Relaxed structures from a DFT study of CCHC(C)CHCHCC adsorbed on Ru(0001) precovered with 2.0 CN per nm²

They can include metastable forms and reference structures, such as a clean host or a free molecule. Learned potentials proposed many of the starting structures, and made any amorphous part.

A slab (C10H3N2Ru64), relaxed in rev-vdW-DF2 with the first 32 atoms held:
79
Lattice="10.8425 0 0 -5.4212 9.3898 0 0 0 25" pbc="T T F"
Ru 0 1.565 6
Ru 2.711 1.565 6
Ru 5.421 1.565 6
Ru 8.132 1.565 6
Ru -1.355 3.912 6
Ru 1.355 3.912 6
Ru 4.066 3.912 6
Ru 6.777 3.912 6
Ru -2.711 6.26 6
Ru 0 6.26 6
Ru 2.711 6.26 6
Ru 5.421 6.26 6
Ru -4.066 8.607 6
Ru -1.355 8.607 6
Ru 1.355 8.607 6
Ru 4.066 8.607 6
Ru 1.355 0.783 8.138
Ru 4.066 0.783 8.138
Ru 6.777 0.783 8.138
Ru 9.487 0.783 8.138
Ru 0 3.13 8.138
Ru 2.711 3.13 8.138
Ru 5.421 3.13 8.138
Ru 8.132 3.13 8.138
Ru -1.355 5.477 8.138
Ru 1.355 5.477 8.138
Ru 4.066 5.477 8.138
Ru 6.777 5.477 8.138
Ru -2.711 7.825 8.138
Ru 0 7.825 8.138
Ru 2.711 7.825 8.138
Ru 5.421 7.825 8.138
Ru 2.733 6.276 10.232
Ru 0.008 1.56 10.271
Ru 2.71 1.57 10.274
Ru 5.428 1.566 10.259
Ru 8.14 1.555 10.265
Ru -1.365 3.893 10.263
Ru 1.371 3.896 10.253
Ru 4.056 3.911 10.283
Ru 6.783 3.919 10.261
Ru -2.694 6.276 10.279
Ru 0.016 6.267 10.253
Ru 5.447 6.264 10.26
Ru -4.071 8.597 10.26
Ru -1.34 8.598 10.273
Ru 1.322 8.592 10.326
Ru 4.075 8.616 10.259
Ru 1.353 0.764 12.313
Ru 6.762 0.771 12.329
Ru 8.108 3.073 12.342
Ru -1.38 5.415 12.344
Ru 4.073 5.485 12.305
Ru 2.731 7.807 12.343
Ru 9.493 0.798 12.376
Ru 4.056 0.866 12.368
Ru -0.066 3.096 12.37
Ru 2.724 3.092 12.43
Ru 5.391 3.107 12.35
Ru 1.439 5.471 12.351
Ru 6.79 5.49 12.375
Ru -2.756 7.805 12.395
Ru 5.425 7.786 12.353
Ru -0.044 7.8 12.629
C 0.138 6.106 13.641
C 1.359 3.889 13.651
C 6.761 4.146 13.819
C 4.084 8.845 13.825
C -1.538 9.011 13.801
N 6.836 2.995 14.263
N 4.111 7.689 14.265
C -1.608 7.79 14.321
C 0.253 3.906 14.549
C -0.428 5.213 14.601
H 0.064 3.139 15.307
C -1.854 6.973 15.455
C -1.362 5.699 15.574
H -2.518 7.389 16.218
H -1.657 5.068 16.413

A slab (C10H3N2Ru64), relaxed in rev-vdW-DF2 with the first 32 atoms held:
79
Lattice="10.8425 0 0 -5.4212 9.3898 0 0 0 25" pbc="T T F"
Ru 0 1.565 6
Ru 2.711 1.565 6
Ru 5.421 1.565 6
Ru 8.132 1.565 6
Ru -1.355 3.912 6
Ru 1.355 3.912 6
Ru 4.066 3.912 6
Ru 6.777 3.912 6
Ru -2.711 6.26 6
Ru 0 6.26 6
Ru 2.711 6.26 6
Ru 5.421 6.26 6
Ru -4.066 8.607 6
Ru -1.355 8.607 6
Ru 1.355 8.607 6
Ru 4.066 8.607 6
Ru 1.355 0.783 8.138
Ru 4.066 0.783 8.138
Ru 6.777 0.783 8.138
Ru 9.487 0.783 8.138
Ru 0 3.13 8.138
Ru 2.711 3.13 8.138
Ru 5.421 3.13 8.138
Ru 8.132 3.13 8.138
Ru -1.355 5.477 8.138
Ru 1.355 5.477 8.138
Ru 4.066 5.477 8.138
Ru 6.777 5.477 8.138
Ru -2.711 7.825 8.138
Ru 0 7.825 8.138
Ru 2.711 7.825 8.138
Ru 5.421 7.825 8.138
Ru 2.742 6.271 10.241
Ru -0.002 1.563 10.274
Ru 2.706 1.572 10.285
Ru 5.431 1.565 10.262
Ru 8.137 1.555 10.266
Ru -1.362 3.896 10.261
Ru 1.375 3.903 10.254
Ru 4.065 3.901 10.269
Ru 6.791 3.91 10.261
Ru -2.693 6.274 10.28
Ru 0.021 6.274 10.25
Ru 5.453 6.264 10.269
Ru -4.071 8.598 10.257
Ru -1.339 8.603 10.271
Ru 1.326 8.59 10.304
Ru 4.067 8.605 10.262
Ru 1.347 0.771 12.315
Ru 6.767 0.77 12.326
Ru 9.499 0.804 12.347
Ru -1.372 5.425 12.342
Ru 4.084 5.481 12.303
Ru 6.775 5.495 12.35
Ru 5.452 7.827 12.346
Ru 4.067 0.885 12.375
Ru -0.056 3.119 12.367
Ru 2.715 3.103 12.432
Ru 5.369 3.131 12.356
Ru 8.134 3.086 12.373
Ru 1.442 5.483 12.358
Ru -2.746 7.799 12.386
Ru 2.712 7.829 12.385
Ru -0.023 7.814 12.613
C 0.137 6.125 13.645
C 1.36 3.904 13.66
C 6.956 3.794 13.796
C 3.914 8.509 13.809
C -1.521 8.996 13.785
N 5.983 4.406 14.258
C -1.667 7.782 14.306
N 4.908 9.093 14.261
C 0.245 3.916 14.545
C -0.44 5.224 14.593
H 0.049 3.145 15.298
C -1.895 6.965 15.445
C -1.386 5.699 15.563
H -2.558 7.377 16.211
H -1.671 5.065 16.405

A slab (C10H3N2Ru64), relaxed in rev-vdW-DF2 with the first 32 atoms held:
79
Lattice="10.8425 0 0 -5.4212 9.3898 0 0 0 25" pbc="T T F"
Ru 0 1.565 6
Ru 2.711 1.565 6
Ru 5.421 1.565 6
Ru 8.132 1.565 6
Ru -1.355 3.912 6
Ru 1.355 3.912 6
Ru 4.066 3.912 6
Ru 6.777 3.912 6
Ru -2.711 6.26 6
Ru 0 6.26 6
Ru 2.711 6.26 6
Ru 5.421 6.26 6
Ru -4.066 8.607 6
Ru -1.355 8.607 6
Ru 1.355 8.607 6
Ru 4.066 8.607 6
Ru 1.355 0.783 8.138
Ru 4.066 0.783 8.138
Ru 6.777 0.783 8.138
Ru 9.487 0.783 8.138
Ru 0 3.13 8.138
Ru 2.711 3.13 8.138
Ru 5.421 3.13 8.138
Ru 8.132 3.13 8.138
Ru -1.355 5.477 8.138
Ru 1.355 5.477 8.138
Ru 4.066 5.477 8.138
Ru 6.777 5.477 8.138
Ru -2.711 7.825 8.138
Ru 0 7.825 8.138
Ru 2.711 7.825 8.138
Ru 5.421 7.825 8.138
Ru 0.006 1.554 10.232
Ru 2.723 1.581 10.236
Ru -2.716 6.265 10.234
Ru 2.715 6.26 10.238
Ru 5.435 1.563 10.263
Ru 8.149 1.565 10.259
Ru -1.336 3.902 10.292
Ru 1.34 3.914 10.306
Ru 4.074 3.913 10.27
Ru 6.78 3.913 10.255
Ru 0.009 6.25 10.278
Ru 5.428 6.257 10.277
Ru -4.052 8.586 10.255
Ru -1.359 8.599 10.271
Ru 1.359 8.604 10.276
Ru 4.069 8.605 10.277
Ru 1.433 0.747 12.332
Ru 4.076 0.785 12.307
Ru 6.786 0.756 12.322
Ru 2.758 3.081 12.319
Ru 5.397 3.079 12.35
Ru 4.043 5.455 12.334
Ru -0.04 7.867 12.331
Ru 9.417 0.727 12.358
Ru 8.084 3.087 12.355
Ru -1.323 5.519 12.374
Ru 6.782 5.48 12.363
Ru -2.691 7.785 12.434
Ru 5.416 7.796 12.378
Ru 2.702 7.87 12.379
Ru 1.339 5.446 12.529
Ru -0.009 3.091 12.595
C 0.048 1.384 13.596
C -4.001 8.617 13.714
C 6.746 4.147 13.81
C -0.157 4.832 13.824
C 2.795 6.543 13.828
N 6.737 3.002 14.279
N 2.874 5.382 14.266
C -0.147 3.723 14.598
C 0.147 0.845 14.922
C -4.718 8.888 14.889
H 6.088 8.212 15.75
C -0.192 3.094 15.821
C -0.05 1.7 16.009
H -0.289 3.73 16.706
H 0.005 1.314 17.028

A slab (C10H3N2Ru64), relaxed in rev-vdW-DF2 with the first 32 atoms held:
79
Lattice="10.8425 0 0 -5.4212 9.3898 0 0 0 25" pbc="T T F"
Ru 0 1.565 6
Ru 2.711 1.565 6
Ru 5.421 1.565 6
Ru 8.132 1.565 6
Ru -1.355 3.912 6
Ru 1.355 3.912 6
Ru 4.066 3.912 6
Ru 6.777 3.912 6
Ru -2.711 6.26 6
Ru 0 6.26 6
Ru 2.711 6.26 6
Ru 5.421 6.26 6
Ru -4.066 8.607 6
Ru -1.355 8.607 6
Ru 1.355 8.607 6
Ru 4.066 8.607 6
Ru 1.355 0.783 8.138
Ru 4.066 0.783 8.138
Ru 6.777 0.783 8.138
Ru 9.487 0.783 8.138
Ru 0 3.13 8.138
Ru 2.711 3.13 8.138
Ru 5.421 3.13 8.138
Ru 8.132 3.13 8.138
Ru -1.355 5.477 8.138
Ru 1.355 5.477 8.138
Ru 4.066 5.477 8.138
Ru 6.777 5.477 8.138
Ru -2.711 7.825 8.138
Ru 0 7.825 8.138
Ru 2.711 7.825 8.138
Ru 5.421 7.825 8.138
Ru 2.74 6.279 10.233
Ru 0.004 1.562 10.271
Ru 2.715 1.574 10.273
Ru 5.428 1.559 10.263
Ru 8.14 1.553 10.268
Ru -1.359 3.899 10.264
Ru 1.372 3.897 10.252
Ru 4.053 3.915 10.282
Ru 6.782 3.921 10.266
Ru -2.696 6.268 10.277
Ru 0.009 6.272 10.253
Ru 5.451 6.256 10.268
Ru -4.07 8.6 10.265
Ru -1.332 8.602 10.269
Ru 1.326 8.567 10.285
Ru 4.069 8.619 10.257
Ru 1.354 0.772 12.31
Ru 8.093 3.139 12.338
Ru 5.414 3.164 12.346
Ru -1.395 5.414 12.346
Ru 1.436 5.478 12.35
Ru 4.09 5.487 12.31
Ru 6.792 5.485 12.326
Ru 2.728 7.809 12.339
Ru 6.765 0.771 12.362
Ru 9.504 0.808 12.381
Ru 4.043 0.882 12.373
Ru -0.061 3.103 12.37
Ru 2.716 3.103 12.427
Ru -2.761 7.806 12.384
Ru 5.421 7.79 12.353
Ru -0.058 7.804 12.642
C 0.137 6.11 13.642
C 1.361 3.906 13.655
C 4.107 8.849 13.823
C -1.602 9.018 13.79
C 6.77 2.068 13.856
N 6.816 3.198 14.329
N 4.067 7.699 14.274
C -1.592 7.801 14.323
C 0.251 3.911 14.548
C -0.435 5.214 14.598
H 0.063 3.141 15.302
C -1.872 6.972 15.44
C -1.384 5.694 15.557
H -2.555 7.379 16.189
H -1.704 5.054 16.381

A slab (C10H3N2Ru64), relaxed in rev-vdW-DF2 with the first 32 atoms held:
79
Lattice="10.8425 0 0 -5.4212 9.3898 0 0 0 25" pbc="T T F"
Ru 0 1.565 6
Ru 2.711 1.565 6
Ru 5.421 1.565 6
Ru 8.132 1.565 6
Ru -1.355 3.912 6
Ru 1.355 3.912 6
Ru 4.066 3.912 6
Ru 6.777 3.912 6
Ru -2.711 6.26 6
Ru 0 6.26 6
Ru 2.711 6.26 6
Ru 5.421 6.26 6
Ru -4.066 8.607 6
Ru -1.355 8.607 6
Ru 1.355 8.607 6
Ru 4.066 8.607 6
Ru 1.355 0.783 8.138
Ru 4.066 0.783 8.138
Ru 6.777 0.783 8.138
Ru 9.487 0.783 8.138
Ru 0 3.13 8.138
Ru 2.711 3.13 8.138
Ru 5.421 3.13 8.138
Ru 8.132 3.13 8.138
Ru -1.355 5.477 8.138
Ru 1.355 5.477 8.138
Ru 4.066 5.477 8.138
Ru 6.777 5.477 8.138
Ru -2.711 7.825 8.138
Ru 0 7.825 8.138
Ru 2.711 7.825 8.138
Ru 5.421 7.825 8.138
Ru 6.794 3.914 10.244
Ru 0 6.261 10.248
Ru -4.07 8.581 10.226
Ru -1.375 8.613 10.241
Ru 1.355 8.621 10.249
Ru 0.011 1.555 10.275
Ru 2.708 1.552 10.26
Ru 5.425 1.568 10.275
Ru 8.132 1.564 10.291
Ru -1.349 3.93 10.285
Ru 1.354 3.9 10.271
Ru 4.083 3.913 10.256
Ru 2.727 6.247 10.272
Ru -2.69 6.263 10.271
Ru 5.418 6.256 10.262
Ru 4.08 8.616 10.276
Ru 9.492 0.787 12.333
Ru 8.138 3.096 12.326
Ru 4.105 5.474 12.316
Ru 5.399 7.83 12.315
Ru 1.329 0.74 12.369
Ru 4.051 0.764 12.364
Ru 6.813 0.811 12.438
Ru -0.001 3.118 12.407
Ru 5.424 3.123 12.375
Ru 2.674 3.18 12.372
Ru 6.76 5.438 12.357
Ru 1.418 5.464 12.373
Ru 2.778 7.784 12.368
Ru -2.733 7.879 12.369
Ru -0.038 7.869 12.374
Ru -1.338 5.446 12.543
C 0.123 6.327 13.641
C 1.373 8.607 13.638
C 1.317 2.067 13.765
C -2.861 6.551 13.81
C 4.834 2.122 13.989
C 1.398 3.335 14.195
N -2.848 5.388 14.26
C 1.919 7.668 14.545
C 1.221 6.368 14.572
N 4.324 1.261 14.656
H 2.663 7.912 15.309
C 1.501 4.037 15.437
C 1.501 5.385 15.602
H 1.648 3.399 16.314
H 1.744 5.783 16.592

A slab (C2N2Ru64), relaxed in rev-vdW-DF2 with the first 32 atoms held:
68
Lattice="10.8425 0 0 -5.4212 9.3898 0 0 0 25" pbc="T T F"
Ru 0 1.565 6
Ru 2.711 1.565 6
Ru 5.421 1.565 6
Ru 8.132 1.565 6
Ru -1.355 3.912 6
Ru 1.355 3.912 6
Ru 4.066 3.912 6
Ru 6.777 3.912 6
Ru -2.711 6.26 6
Ru 0 6.26 6
Ru 2.711 6.26 6
Ru 5.421 6.26 6
Ru -4.066 8.607 6
Ru -1.355 8.607 6
Ru 1.355 8.607 6
Ru 4.066 8.607 6
Ru 1.355 0.783 8.138
Ru 4.066 0.783 8.138
Ru 6.777 0.783 8.138
Ru 9.487 0.783 8.138
Ru 0 3.13 8.138
Ru 2.711 3.13 8.138
Ru 5.421 3.13 8.138
Ru 8.132 3.13 8.138
Ru -1.355 5.477 8.138
Ru 1.355 5.477 8.138
Ru 4.066 5.477 8.138
Ru 6.777 5.477 8.138
Ru -2.711 7.825 8.138
Ru 0 7.825 8.138
Ru 2.711 7.825 8.138
Ru 5.421 7.825 8.138
Ru -0.001 1.568 10.267
Ru 2.712 1.56 10.28
Ru 5.421 1.562 10.271
Ru 8.134 1.566 10.267
Ru -1.348 3.907 10.263
Ru 1.362 3.909 10.276
Ru 4.072 3.894 10.274
Ru 6.793 3.907 10.251
Ru -2.7 6.264 10.265
Ru 0.011 6.259 10.269
Ru 2.717 6.254 10.281
Ru 5.434 6.257 10.273
Ru -4.059 8.598 10.267
Ru -1.351 8.605 10.277
Ru 1.36 8.596 10.268
Ru 4.067 8.6 10.253
Ru 1.375 0.796 12.329
Ru 4.076 0.786 12.326
Ru 6.744 0.758 12.32
Ru 2.694 3.123 12.33
Ru 0.004 3.152 12.328
Ru 4.049 5.448 12.327
Ru -1.321 5.498 12.325
Ru 1.347 5.473 12.333
Ru -2.698 7.814 12.325
Ru 0 7.824 12.331
Ru 9.511 0.828 12.362
Ru 5.37 3.116 12.366
Ru 8.183 3.105 12.394
Ru 6.77 5.525 12.354
Ru 2.659 7.797 12.396
Ru 5.467 7.836 12.361
C 6.956 3.815 13.762
C 3.884 8.498 13.772
N 5.945 4.394 14.201
N 4.89 9.091 14.205
